Relaxed crystal structures

Fe2VSi (Fm-3m), relaxed in r2SCAN:
{"group": "Fm-3m", "cell": {"a": 5.629}, "sites": [["Fe", "8c", 0.25, 0.25, 0.25], ["V", "4a", 0, 0, 0], ["Si", "4b", 0.5, 0.5, 0.5]]}

Fe5SiB2 (I4/mcm), relaxed in r2SCAN:
{"group": "I4/mcm", "cell": {"a": 5.549, "c": 10.262}, "sites": [["Fe", "4c", 0, 0, 0], ["Fe", "16l", 0.1682, 0.6682, 0.1381], ["Si", "4a", 0, 0, 0.25], ["B", "8h", 0.3825, 0.8825, 0]]}

TiFeCoGe (F-43m), relaxed in r2SCAN:
{"group": "F-43m", "cell": {"a": 5.806}, "sites": [["Ti", "4a", 0, 0, 0], ["Fe", "4c", 0.25, 0.25, 0.25], ["Co", "4d", 0.75, 0.75, 0.75], ["Ge", "4b", 0.5, 0.5, 0.5]]}

Fe2MoAl (Fm-3m), relaxed in r2SCAN:
{"group": "Fm-3m", "cell": {"a": 5.921}, "sites": [["Fe", "8c", 0.25, 0.25, 0.25], ["Mo", "4a", 0, 0, 0], ["Al", "4b", 0.5, 0.5, 0.5]]}

TiFeCoSi (F-43m), relaxed in r2SCAN:
{"group": "F-43m", "cell": {"a": 5.703}, "sites": [["Ti", "4a", 0, 0, 0], ["Fe", "4c", 0.25, 0.25, 0.25], ["Co", "4d", 0.75, 0.75, 0.75], ["Si", "4b", 0.5, 0.5, 0.5]]}

FeCoSn2 (P2/m), relaxed in r2SCAN:
{"group": "P2/m", "cell": {"a": 5.176, "b": 4.36, "c": 9.415, "beta": 92.11}, "sites": [["Fe", "1a", 0, 0, 0], ["Fe", "1c", 0, 0, 0.5], ["Fe", "1d", 0.5, 0, 0], ["Co", "1g", 0.5, 0, 0.5], ["Co", "2m", 0.225, 0, 0.7443], ["Sn", "2m", 0.2703, 0, 0.2501], ["Sn", "2n", 0.2444, 0.5, 0.9079], ["Sn", "2n", 0.2599, 0.5, 0.586]]}

VFeCoGa (F-43m), relaxed in r2SCAN:
{"group": "F-43m", "cell": {"a": 5.746}, "sites": [["V", "4a", 0, 0, 0], ["Fe", "4c", 0.25, 0.25, 0.25], ["Co", "4d", 0.75, 0.75, 0.75], ["Ga", "4b", 0.5, 0.5, 0.5]]}

MnFe4B2P (I4/mcm), relaxed in r2SCAN:
{"group": "I4/mcm", "cell": {"a": 5.515, "c": 10.255}, "sites": [["Mn", "4c", 0, 0, 0], ["Fe", "16l", 0.1686, 0.6686, 0.1407], ["B", "8h", 0.3829, 0.8829, 0], ["P", "4a", 0, 0, 0.25]]}
